Relaxed structures: amorphous SiO2/HfO2 with an oxide layer of 50% Ce and 50% La

Each slab has the added oxide between SiO2 below and HfO2 above. Learned potentials melted, quenched and relaxed it. DFT then relaxed only its middle, for up to 12 steps.

A slab (Ce4Hf24La4O110Si24), relaxed in r2SCAN:
166
Lattice="10.5 0 0 0 10.5 0 0 0 29" pbc="T T F"
O 0.204 5.249 5.029
O 2.096 7.242 5.162
O 9.776 2.42 5.284
O 7.091 1.838 5.429
O 10 7.893 5.385
O 7.37 8.236 5.367
O 4.869 7.239 5.498
O 8.949 10.359 5.493
Si 0.604 6.722 5.65
Si 8.625 1.405 5.916
Si 10.411 3.842 5.866
O 4.255 3.054 6.034
Si 3.409 7.758 6.007
Si 8.78 8.806 5.966
O 3.461 9.398 6.032
Si 6.324 7.329 6.22
Si 5.748 2.313 6.317
O 1.421 3.504 6.449
O 7.015 5.874 6.409
O 5.224 0.851 6.838
O 9.135 4.276 6.779
O 2.651 1.291 7.025
Si 2.862 2.906 6.956
Si 3.783 0.12 7.063
O 6.499 3.457 7.189
Si 7.624 4.631 7.233
O 0.657 6.54 7.267
O 3.221 7.095 7.485
O 8.755 1.414 7.559
O 8.639 8.682 7.614
O 6.136 8.044 7.684
Si 1.826 6.92 8.308
O 3.176 3.6 8.414
O 3.758 9.966 8.524
Si 7.291 8.768 8.574
O 7.843 4.937 8.797
O 7.026 10.352 8.821
Si 7.968 1.194 8.963
O 1.539 8.343 8.985
O 2.051 5.697 9.323
O 6.958 2.292 9.509
Si 2.538 9.477 9.503
O 7.586 7.638 9.727
O 1.518 0.205 9.806
O 9.176 1.064 10.048
Si 2.603 4.28 9.95
Si 8.1 6.088 9.967
O 1.96 2.738 10.233
O 9.722 6.041 10.224
La 4.991 2.033 10.472
O 4.026 4.32 10.767
O 3.326 9.007 10.834
Si 1.663 1.36 10.916
O 9.585 3.552 10.958
Si 9.4 2.011 11.324
Si 10.312 4.984 11.318
O 1.392 4.762 11.48
O 7.446 5.748 11.461
O 6.15 0.266 11.674
O 2.933 0.856 11.815
O 0.374 1.474 11.937
O 8.648 9.37 12.199
Si 2.99 9.757 12.246
O 8.415 1.71 12.548
O 5.946 2.613 12.588
Si 6.828 1.256 12.8
O 9.703 5.43 12.781
O 1.576 9.26 12.816
Ce 4.814 4.749 12.998
Si 8.115 5.855 13.005
O 3.226 3.139 13.126
O 4.943 6.863 13.134
Ce 6.328 8.8 13.207
O 4.09 9.477 13.347
Ce 9.949 9.876 13.447
O 8.09 7.316 13.698
Ce 1.51 3.579 13.916
O 7.26 4.856 13.94
O 6.988 0.218 14.048
O 2.861 5.444 14.361
La 2.993 7.764 14.685
O 10.323 3.801 15.011
O 4.981 4.205 15.14
O 10.342 0.894 15.249
O 0.424 8.685 15.203
O 5.573 8.544 15.276
O 7.535 2.561 15.713
Hf 6.808 4.357 15.973
O 2.439 3.159 16.19
Hf 9.387 2.559 16.293
Hf 3.478 4.866 16.306
O 7.022 6.473 16.255
La 9.514 6.761 16.389
Si 5.822 7.516 16.481
O 1.756 6.248 16.564
O 4.334 6.809 16.628
Hf 0.027 9.965 16.716
O 8.723 9.003 16.752
O 8.62 4.486 17.07
O 9.21 0.834 17.66
O 5.548 4.545 17.712
O 1.758 0.435 17.846
O 0.117 2.831 17.934
O 0.649 8.309 17.929
O 6.136 8.351 17.878
O 6.399 0.943 18.009
Hf 2.084 2.719 18.199
Hf 7.599 9.948 18.221
O 2.81 4.688 18.347
Hf 2.22 6.763 18.459
O 3.198 8.569 18.518
O 8.986 6.884 18.763
Si 2.459 9.963 19.008
O 3.941 2.629 19.106
La 8.283 4.704 19.436
Hf 4.722 4.519 19.516
Hf 5.347 1.281 19.627
Hf 10.083 1.431 19.597
O 3.74 0.095 19.683
O 3.871 6.434 19.687
Hf 5.159 7.979 19.674
Hf 10.135 8.155 19.695
O 9.067 9.889 19.658
O 8.756 2.623 20.046
O 1.033 6.616 20.032
O 1.281 2.525 20.082
O 6.208 3.118 20.127
O 6.356 6.356 20.081
O 1.229 9.774 20.078
O 6.333 9.78 20.062
O 5.116 1.135 21.759
O 10.368 1.136 21.757
O 5.116 4.635 21.76
O 10.367 4.634 21.755
O 5.117 8.134 21.756
O 10.366 8.14 21.756
O 2.394 8.14 21.949
O 2.396 1.139 21.952
O 7.645 1.132 21.957
O 2.395 4.638 21.954
O 7.643 4.631 21.954
O 7.644 8.136 21.955
Hf 1.281 2.888 22.24
Hf 6.529 2.882 22.243
Hf 1.281 6.389 22.237
Hf 6.53 6.383 22.242
Hf 1.278 9.889 22.238
Hf 6.53 9.884 22.243
Hf 3.864 1.136 23.343
Hf 9.118 1.134 23.345
Hf 3.867 4.637 23.345
Hf 9.117 4.633 23.341
Hf 3.864 8.137 23.34
Hf 9.117 8.137 23.343
O 5.161 2.884 23.717
O 10.412 2.888 23.713
O 5.163 6.388 23.716
O 10.413 6.389 23.71
O 5.155 9.884 23.711
O 10.408 9.889 23.713
O 2.719 2.888 23.769
O 7.97 2.885 23.77
O 2.721 6.389 23.764
O 7.972 6.383 23.765
O 2.714 9.889 23.768
O 7.966 9.885 23.776

A slab (Ce4Hf24La4O110Si24), relaxed in r2SCAN:
166
Lattice="10.5 0 0 0 10.5 0 0 0 29" pbc="T T F"
O 7.592 0.254 5.049
O 5.003 0.852 5.04
O 8.409 8.034 5.055
O 2.281 0.068 5.326
O 10.147 10.115 5.275
O 7.334 5.437 5.427
O 4.732 4.597 5.489
O 6.743 2.852 5.595
Si 8.635 9.6 5.577
Si 6.46 1.243 5.71
Si 3.574 0.929 5.838
O 3.147 2.494 5.793
O 2.041 4.934 5.763
O 9.927 5.965 5.86
Si 8.407 6.592 5.885
Si 6.264 4.363 6.045
Si 3.355 4.049 6.178
Si 0.918 10.482 6.224
Si 0.693 5.272 6.631
O 0.814 1.424 6.947
O 8.428 9.501 7.186
O 3.861 0.274 7.314
O 6.341 0.931 7.302
O 0.218 3.897 7.296
O 7.872 6.981 7.377
O 0.94 9.397 7.428
O 5.873 8.886 7.493
O 6.105 4.55 7.677
O 3.555 4.084 7.804
O 1.153 6.205 7.858
Si 7.405 8.448 7.882
Si 0.314 2.493 8.037
Si 5.293 10.36 7.955
O 9.287 2.164 8.43
Si 4.897 4.13 8.717
Si 0.766 9.369 9.038
O 1.236 2.539 9.382
Si 0.742 6.342 9.426
O 10.005 10.324 9.428
O 5.436 2.815 9.456
O 7.598 8.543 9.474
O 0.384 7.903 9.597
O 4.893 10.304 9.558
Si 9.122 1.15 9.695
O 2.179 9.827 9.675
O 4.643 5.344 9.75
O 3.881 7.914 9.77
O 7.525 1.192 9.96
O 10.006 5.426 9.961
O 7.783 3.893 10.276
O 2.087 5.96 10.292
Si 3.646 9.457 10.271
Si 6.772 2.625 10.376
Si 3.678 6.452 10.41
Si 8.703 5.086 10.933
O 9.847 1.781 11.022
Si 0.96 2.2 10.961
O 7.786 6.431 11.04
Si 7.672 8.052 11.019
O 1.931 1.097 11.55
O 9.025 8.642 11.738
O 6.243 2.295 11.841
O 6.394 8.603 11.832
O 3.755 9.676 11.889
O 3.913 6.519 11.985
O 0.908 3.352 12.074
O 9.144 4.685 12.43
Ce 5.919 0.331 12.527
O 8.122 0.394 12.855
O 4.041 3.795 12.937
La 2.207 5.069 12.928
Si 9.178 9.649 13.02
O 0.116 10.361 13.177
Hf 2.167 0.249 13.346
O 0.803 7.029 13.425
O 3.933 1.246 13.742
Ce 9.855 2.44 13.713
La 4.841 7.671 13.723
Si 4.416 2.79 14.091
La 9.312 6.16 14.261
O 8.729 8.772 14.341
O 5.986 2.55 14.42
O 2.365 9.036 14.411
O 5.996 9.699 14.365
O 1.367 1.666 14.672
O 6.62 6.518 14.738
Si 1.657 7.585 14.729
O 0.683 4.207 14.83
O 2.958 6.593 14.819
O 8.654 3.633 14.926
O 8.622 1.071 15.39
O 3.721 3.394 15.474
Hf 7.538 9.832 15.669
Hf 7.246 2.533 15.914
O 0.517 7.477 15.91
Hf 1.809 3.143 16.088
O 6.204 0.774 16.599
Hf 6.89 6.323 16.631
O 6.715 4.285 16.843
O 8.866 6.098 16.758
O 6.979 8.383 16.977
O 9.314 9.566 17.135
O 0.476 2.364 17.512
O 2.102 4.743 17.527
O 3.113 2.018 17.633
Hf 9.916 7.669 17.671
O 8.354 2.177 17.783
La 4.508 4.351 17.852
Hf 4.71 0.694 18.029
Hf 9.835 0.679 18.084
O 4.054 9.298 18.052
Ce 9.544 4.178 18.221
O 5.643 6.453 18.207
O 1.131 8.068 18.514
O 5.543 2.508 18.717
O 10.384 6.003 18.9
O 1.034 0.303 19.059
Ce 6.408 8.35 19.239
O 6.212 0.065 19.281
Hf 1.976 2.181 19.338
O 8.377 7.739 19.282
Hf 2.512 9.139 19.338
Hf 1.793 5.591 19.393
Hf 7.248 1.918 19.494
O 0.676 3.766 19.68
O 8.807 0.556 19.783
O 8.318 3.717 19.844
O 3.22 3.941 19.828
O 3.417 0.565 19.857
O 3.191 7.243 19.876
O 2.074 2.105 21.491
O 7.323 2.109 21.502
O 2.071 5.609 21.495
O 7.318 5.611 21.508
O 2.07 9.1 21.491
O 7.317 9.104 21.504
O 4.603 2.104 21.692
O 9.85 2.107 21.696
O 4.601 5.605 21.689
O 9.847 5.606 21.696
O 4.599 9.102 21.697
O 9.846 9.102 21.7
Hf 3.489 0.353 21.974
Hf 8.738 0.354 21.986
Hf 3.487 3.854 21.974
Hf 8.735 3.855 21.989
Hf 3.484 7.353 21.977
Hf 8.731 7.354 21.99
Hf 0.827 2.103 23.079
Hf 6.072 2.103 23.086
Hf 0.822 5.603 23.082
Hf 6.067 5.604 23.089
Hf 0.826 9.1 23.081
Hf 6.071 9.102 23.089
O 2.12 0.351 23.445
O 2.121 3.85 23.448
O 4.925 0.355 23.508
O 7.367 0.356 23.457
O 10.181 0.354 23.508
O 4.924 3.856 23.506
O 7.367 3.851 23.463
O 10.18 3.857 23.51
O 2.121 7.356 23.455
O 4.924 7.35 23.508
O 7.367 7.358 23.469
O 10.178 7.351 23.513

A slab (Ce4Hf24La4O110Si24), relaxed in r2SCAN:
166
Lattice="10.5 0 0 0 10.5 0 0 0 30" pbc="T T F"
O 1.678 7.81 5.439
O 2.26 10.498 5.672
O 1.025 2.388 5.882
O 1.518 5.007 5.937
O 9.948 6.637 5.904
O 4.038 8.484 6.091
O 7.526 5.428 6.21
Si 1.042 6.544 6.221
Si 2.509 8.99 6.197
Si 2.102 1.363 6.547
O 3.497 2.172 6.537
O 5.747 3.474 6.612
O 9.637 4.157 6.63
O 5.216 6.1 6.572
O 5.687 0.768 6.697
Si 0.705 3.779 6.657
Si 9.001 5.64 6.759
Si 6.244 4.941 7.058
Si 4.938 7.596 7.1
Si 4.978 2.168 7.152
O 6.199 8.6 7.372
O 2.074 9.091 7.75
O 1.365 6.654 7.82
Si 6.011 10.142 7.838
O 1.629 1.094 8.096
O 0.963 3.523 8.259
O 8.922 6.267 8.251
O 7.383 0.137 8.506
O 4.189 7.248 8.468
O 9.574 1.588 8.555
O 6.573 4.87 8.665
Si 1.471 7.997 8.745
O 4.911 2.234 8.795
Si 0.591 2.062 8.899
O 4.709 10.22 8.864
O 10.448 8.305 9.172
Si 8.236 1.189 9.374
Si 9.388 7.14 9.551
O 7.468 2.566 9.698
Si 4.629 1.02 9.78
Si 6.855 4.037 10.02
Si 3.898 7.384 10.106
O 2.304 7.77 10.085
O 8.249 8.028 10.315
O 1.004 2.005 10.451
O 10.086 6.114 10.608
O 8.407 0.273 10.709
O 4.024 5.912 10.779
O 5.551 3.826 10.918
O 7.788 5.042 10.853
O 4.647 8.459 10.989
O 4.543 1.028 11.292
O 9.728 3.566 11.418
Si 8.291 9.282 11.377
Si 9.235 5.092 11.564
Si 4.801 4.951 11.825
Si 0.379 2.52 11.883
O 7.04 9.033 12.358
O 9.606 9.178 12.371
O 10.208 1.228 12.551
O 3.636 4.11 12.624
O 5.819 5.727 12.807
O 1.287 3.23 12.929
La 4.666 9.671 12.928
O 9.177 5.677 13.065
Si 10.061 10.386 13.386
O 3.383 1.328 13.605
Ce 7.294 7.071 13.623
Si 3.9 2.885 13.724
La 1.577 5.194 14.025
O 5.459 2.97 14.054
O 2.832 7.065 14.198
O 0.78 9.976 14.33
O 8.806 0.132 14.437
O 5.536 7.933 14.401
O 6.142 0.069 14.736
O 3.118 3.403 15.09
Si 7.516 0.713 15.261
O 7.625 2.304 15.536
O 3.422 9.316 15.499
Ce 2.398 0.928 15.581
O 7.815 7.921 15.568
Si 2.801 7.771 15.657
O 0.343 4.661 15.874
La 5.477 3.41 16.24
O 1.282 7.659 16.267
Ce 5.789 8.833 16.311
La 9.884 9.054 16.317
Ce 9.266 3.654 16.441
O 3.971 7.072 16.639
O 7.692 0.033 16.747
O 0.558 0.912 16.674
O 4.211 1.264 16.681
O 7.611 4.997 16.673
O 6.068 7.446 18.194
O 9.419 7.371 18.223
O 9.291 2.188 18.326
O 2.373 2.223 18.437
O 6.012 2.184 18.367
O 9.534 4.84 18.443
O 5.666 4.888 18.393
O 2.416 4.99 18.398
O 5.783 10.088 18.436
O 2.411 10.217 18.434
Hf 7.669 6.101 18.489
O 9.505 10.106 18.528
Hf 4.086 6.323 18.635
O 2.351 7.451 18.633
Hf 7.641 0.913 18.724
Hf 0.695 1.012 18.748
Hf 4.105 1.021 18.722
Hf 0.714 6.28 18.75
Hf 2.409 3.659 19.933
Hf 9.365 3.542 20.011
Hf 5.885 3.602 19.968
Hf 9.38 8.738 19.997
Hf 5.956 8.771 19.976
Hf 2.412 8.906 19.992
O 7.672 7.641 20.104
O 4.258 7.717 20.115
O 7.649 2.424 20.233
O 0.598 2.501 20.177
O 4.175 2.492 20.151
O 0.572 7.692 20.229
O 7.625 4.987 20.256
O 0.685 5.038 20.401
O 4.111 5.02 20.422
O 0.71 10.246 20.428
O 4.13 10.243 20.423
O 7.626 10.215 20.373
O 2.397 3.864 22.087
O 5.9 3.864 22.088
O 9.4 3.866 22.09
O 2.399 9.114 22.076
O 5.897 9.117 22.076
O 9.4 9.12 22.074
O 2.398 1.141 22.27
O 5.899 1.141 22.274
O 9.399 1.145 22.272
O 2.399 6.388 22.282
O 5.9 6.389 22.28
O 9.4 6.391 22.27
Hf 0.648 0.026 22.558
Hf 4.147 0.025 22.556
Hf 7.649 0.028 22.557
Hf 0.648 5.274 22.571
Hf 4.149 5.274 22.572
Hf 7.65 5.274 22.572
Hf 2.399 2.607 23.666
Hf 5.899 2.607 23.668
Hf 9.399 2.607 23.67
Hf 2.399 7.863 23.663
Hf 5.9 7.863 23.663
Hf 9.4 7.862 23.657
O 0.65 3.9 24.043
O 4.148 3.9 24.041
O 7.648 3.9 24.044
O 0.648 9.153 24.029
O 4.147 9.154 24.03
O 7.645 9.153 24.026
O 0.649 1.457 24.089
O 4.147 1.458 24.087
O 7.649 1.458 24.09
O 0.644 6.713 24.092
O 4.149 6.713 24.095
O 7.653 6.714 24.092

A slab (Ce4Hf24La4O110Si24), relaxed in r2SCAN:
166
Lattice="10.5 0 0 0 10.5 0 0 0 30" pbc="T T F"
O 5.72 2.302 5.445
O 0.426 2.668 5.38
O 3.056 2.138 5.503
O 8.345 2.953 5.533
O 6.562 4.777 6.011
Si 6.883 3.196 6.141
Si 9.728 3.36 6.241
Si 4.426 1.811 6.293
Si 1.737 2.535 6.336
O 4.343 6.039 6.335
O 10.031 4.957 6.366
O 3.531 8.483 6.414
O 1.696 6.511 6.514
O 4.562 0.267 6.67
Si 3.181 6.99 6.915
O 1.871 3.975 7.105
Si 5.746 5.693 7.06
Si 0.891 5.282 7.206
O 1.403 1.349 7.412
O 6.633 6.939 7.548
Si 4.098 9.515 7.536
O 4.299 2.592 7.717
O 6.863 2.815 7.735
O 9.836 2.84 7.795
O 9.449 0.381 8.27
O 10.288 8.207 8.306
Si 0.095 1.511 8.368
O 5.412 4.876 8.421
O 5.341 8.984 8.426
Si 5.512 3.273 8.536
O 3.284 7.019 8.55
O 7.892 8.933 8.598
O 0.522 5.616 8.744
O 2.936 9.624 8.688
Si 6.588 8.017 8.752
Si 9.357 9.415 8.977
Si 0.138 7.047 9.379
Si 2.849 8.219 9.596
O 0.627 1.909 9.838
O 5.487 2.979 10.147
O 6.68 7.109 10.083
O 1.408 7.684 10.232
O 9.342 6.676 10.339
O 3.024 3.062 10.493
O 9.678 9.421 10.532
O 7.548 4.59 10.628
Si 7.821 6.19 10.792
O 3.828 8.413 10.851
Si 1.602 2.466 10.992
O 7.405 1.581 11.157
Si 4.378 3.408 11.316
Si 7.569 3.183 11.531
O 5.999 9.871 11.57
O 1.049 3.74 11.838
O 9.128 3.151 11.938
O 4.621 4.909 11.871
O 1.826 1.248 12.01
Si 4.67 9.022 12.085
Si 7.155 0.341 12.184
O 7.714 6.651 12.337
La 9.801 8.232 12.472
O 4.419 2.404 12.65
Si 10.236 4.053 12.696
O 6.631 3.433 12.843
O 8.472 10.155 12.84
O 10.097 5.649 12.899
O 5.267 7.834 13.009
O 3.757 9.905 13.09
Ce 5.92 5.797 13.412
O 6.587 0.964 13.611
Hf 2.566 1.012 13.787
Si 5.585 2.257 13.901
O 10.018 3.506 14.225
O 0.738 0.333 14.468
Ce 9.365 1.313 14.599
O 2.164 2.812 14.602
O 4.409 1.323 14.804
O 9.829 7.636 14.822
O 7.707 5.255 14.853
O 3.792 4.834 15.037
Hf 9.772 5.674 14.993
O 6.151 3.024 15.249
La 5.323 9.454 15.226
O 1.191 5.313 15.366
Si 2.296 4.16 15.461
O 5.38 6.874 15.475
O 8.661 0.012 16.063
Si 4.548 5.718 16.212
O 3.346 9.064 16.159
O 8.716 2.597 16.483
Hf 7.443 4.192 16.569
O 2.479 3.747 17.035
O 9.098 5.635 16.986
La 9.991 8.703 16.957
O 5.613 0.134 17.091
La 4.528 2.258 17.052
O 5.526 4.761 17.055
O 3.356 6.249 17.188
Hf 3.232 8.169 17.853
Hf 8.59 1.179 17.969
O 10.38 0.256 18.082
O 1.403 8.57 18.314
O 6.739 1.992 18.489
O 7.654 4.359 18.657
Hf 2.589 4.891 18.814
O 4.897 8.589 18.823
O 7.708 9.939 18.756
O 3.878 0.94 19.013
O 0.518 4.727 18.977
O 4.071 3.603 19.079
Hf 9.094 5.666 19.082
O 9.397 7.649 19.069
Hf 5.688 0.08 19.155
O 3.29 6.607 19.642
O 9.213 2.177 19.71
O 7.134 6.818 19.957
Ce 0.934 10.136 19.951
O 1.688 1.771 20.214
Hf 7.186 3.127 20.302
Hf 8.003 8.648 20.283
Hf 0.362 3.253 20.436
Hf 3.732 2.336 20.528
Ce 5.104 7.081 20.592
O 5.722 1.694 20.702
O 2.316 4.164 20.818
O 5.943 4.544 20.939
O 9.234 4.538 20.873
O 6.103 9.358 20.852
O 2.572 9.673 20.923
O 9.466 9.77 20.95
O 0.656 3.105 22.539
O 4.159 3.106 22.536
O 7.666 3.103 22.539
O 0.656 8.357 22.528
O 4.157 8.358 22.529
O 7.661 8.352 22.531
O 0.656 0.384 22.723
O 4.16 0.384 22.725
O 7.659 0.38 22.72
O 0.654 5.631 22.731
O 4.156 5.63 22.732
O 7.659 5.63 22.731
Hf 2.404 4.516 23.021
Hf 5.907 4.518 23.023
Hf 9.406 4.513 23.026
Hf 2.406 9.769 23.009
Hf 5.908 9.767 23.012
Hf 9.407 9.763 23.009
Hf 0.656 1.848 24.118
Hf 7.66 1.845 24.118
Hf 4.159 1.852 24.118
Hf 0.655 7.105 24.115
Hf 4.154 7.106 24.115
Hf 7.657 7.103 24.117
O 2.407 0.702 24.537
O 5.911 0.702 24.541
O 9.405 0.697 24.539
O 2.409 3.143 24.493
O 5.906 3.144 24.492
O 9.408 3.14 24.501
O 2.404 5.956 24.545
O 5.906 5.958 24.545
O 9.404 5.954 24.548
O 2.403 8.397 24.481
O 5.903 8.398 24.487
O 9.407 8.395 24.487

A slab (Ce4Hf24La4O110Si24), relaxed in r2SCAN:
166
Lattice="10.5 0 0 0 10.5 0 0 0 30" pbc="T T F"
O 8.34 2.939 5.339
O 9.342 5.638 5.578
O 2.795 9.296 5.769
O 4.373 0.968 5.927
O 0.444 3.66 5.937
O 0.24 7.899 5.902
Si 9.357 4.074 6.025
O 2.63 5.498 6.043
O 7.881 7.636 6.299
O 5.598 9.187 6.349
Si 9.432 7.019 6.446
O 2.979 3.093 6.544
O 5.832 3.13 6.467
Si 4.148 9.952 6.474
O 5.072 6.774 6.636
Si 1.552 8.604 6.642
Si 7.42 2.819 6.747
Si 1.805 4.212 6.669
Si 4.413 2.364 6.775
Si 6.339 7.835 6.913
Si 3.541 6.37 7.091
O 8.438 3.956 7.423
O 2.469 7.542 7.506
O 0.802 9.751 7.505
O 7.462 1.465 7.68
O 9.897 6.681 7.986
O 1.189 4.68 8.126
O 3.784 10.035 8.067
O 4.423 2.023 8.364
O 3.766 5.393 8.366
O 6.7 7.83 8.491
Si 0.62 0.262 8.745
O 9.77 1.144 8.731
O 1.883 1.278 8.745
Si 3.447 0.871 8.928
Si 0.252 5.694 8.986
Si 8.202 1.289 9.135
O 7.609 5.469 9.714
O 9.964 4.558 9.822
Si 6.829 6.878 9.801
O 8.012 2.697 9.947
O 7.652 10.467 9.855
Si 4.077 5.51 9.984
O 0.774 6.798 10.028
O 5.364 6.432 10.225
O 0.691 10.096 10.22
Si 8.479 4.222 10.312
O 3.622 0.454 10.482
O 4.198 4 10.566
O 3.07 6.361 10.913
O 7.476 7.886 10.908
Si 7.429 9.526 11.166
Si 1.579 6.67 11.418
O 5.872 9.816 11.602
Si 4.654 0.362 11.76
O 5.218 1.869 11.867
O 8.449 4.331 11.933
Si 4.36 3.243 12.012
La 1.343 0.334 12.166
O 1.051 5.427 12.267
O 1.471 8.02 12.344
O 8.532 9.765 12.278
O 2.876 2.846 12.596
O 5.253 4.192 12.956
O 3.695 10.354 12.951
O 10.472 2.914 13.128
O 8.091 1.952 13.216
Si 8.879 3.359 13.209
Hf 1.629 4.153 13.604
O 5.47 6.66 13.889
La 7.902 6.885 13.877
Si 0.925 8.169 13.941
O 0.208 9.647 13.931
Si 4.873 5.167 14.219
Ce 8.402 0.145 14.345
O 3.268 5.134 14.306
O 10.432 6.933 14.271
O 8.428 4.347 14.447
O 6.932 9.089 14.371
La 4.621 8.715 14.579
O 2.255 8.303 14.862
O 0.817 4.281 15.4
O 5.704 4.67 15.511
O 7.492 1.865 15.875
O 8.427 6.896 16.057
Hf 10.245 5.834 16.221
Hf 7.291 3.778 16.313
O 1.56 0.864 16.446
O 8.631 10.074 16.466
O 0.239 7.683 16.888
O 4.322 9.007 16.932
O 9.017 4.391 17.039
Ce 1.809 9.43 16.986
La 0.578 2.819 17.349
O 6.795 8.392 17.619
Hf 8.858 8.353 17.581
Ce 7.38 0.881 17.871
O 0.854 5.265 17.894
O 6.312 3.006 18.022
Si 5.3 8.529 18.179
O 0.01 9.681 18.25
O 9.033 2.091 18.414
O 4.719 7.173 18.863
O 9.079 6.791 19.044
O 2.521 9.927 19.007
O 3.676 2.931 19.307
O 8.321 9.806 19.284
O 5.478 9.854 19.287
O 0.548 3.063 19.706
Hf 0.57 6.037 19.657
O 1.904 7.467 19.768
Hf 5.615 3.13 19.971
O 7.171 1.639 20.21
O 7.33 4.395 20.225
Ce 0.416 9.964 20.241
Hf 9.001 2.905 20.293
Hf 3.6 6.574 20.451
Hf 3.709 10.268 20.511
O 2.086 5.071 20.62
Hf 8.016 6.276 20.637
Hf 2.323 3.014 20.682
Hf 7.202 9.934 20.836
O 2.054 1.004 20.933
O 7.044 8.014 20.916
O 4.745 4.816 20.989
O 9.719 4.972 20.979
O 9.716 1.211 21.102
O 4.823 1.354 21.078
O 10.028 8.219 21.09
O 4.239 8.387 21.145
O 3.292 3.043 22.672
O 8.543 3.043 22.662
O 3.293 6.542 22.674
O 8.544 6.542 22.662
O 3.292 10.045 22.673
O 8.543 10.044 22.663
O 0.57 3.04 22.863
O 5.818 3.038 22.868
O 0.571 6.54 22.861
O 5.818 6.538 22.866
O 0.569 10.038 22.864
O 5.817 10.038 22.868
Hf 9.957 1.289 23.148
Hf 9.957 4.789 23.147
Hf 9.957 8.288 23.147
Hf 4.705 1.289 23.16
Hf 4.705 4.788 23.159
Hf 4.706 8.288 23.158
Hf 7.294 3.038 24.249
Hf 7.293 6.537 24.248
Hf 7.294 10.037 24.25
Hf 2.039 3.038 24.255
Hf 2.039 6.538 24.255
Hf 2.04 10.038 24.255
O 3.334 1.292 24.632
O 8.587 1.291 24.62
O 3.334 4.789 24.631
O 8.586 4.79 24.618
O 3.334 8.291 24.629
O 8.586 8.29 24.617
O 0.893 1.289 24.675
O 6.147 1.288 24.681
O 0.892 4.79 24.677
O 6.146 4.788 24.68
O 0.892 8.287 24.677
O 6.146 8.287 24.68
